Relaxed crystal structures

Ti2VGe2 (P4/mbm), relaxed in r2SCAN:
{"group": "P4/mbm", "cell": {"a": 6.588, "c": 3.55}, "sites": [["Ti", "4g", 0.169, 0.669, 0], ["V", "2b", 0, 0, 0.5], ["Ge", "4h", 0.3653, 0.8653, 0.5]]}

Zr3TiZn4 (P4/mmm), relaxed in r2SCAN:
{"group": "P4/mmm", "cell": {"a": 3.271, "c": 13.136}, "sites": [["Zr", "1a", 0, 0, 0], ["Zr", "2g", 0, 0, 0.258], ["Ti", "1b", 0, 0, 0.5], ["Zn", "2h", 0.5, 0.5, 0.129], ["Zn", "2h", 0.5, 0.5, 0.3909]]}

Ti2WGe2 (P4/mbm), relaxed in r2SCAN:
{"group": "P4/mbm", "cell": {"a": 6.638, "c": 3.511}, "sites": [["Ti", "4g", 0.171, 0.671, 0], ["W", "2b", 0, 0, 0.5], ["Ge", "4h", 0.3675, 0.8675, 0.5]]}
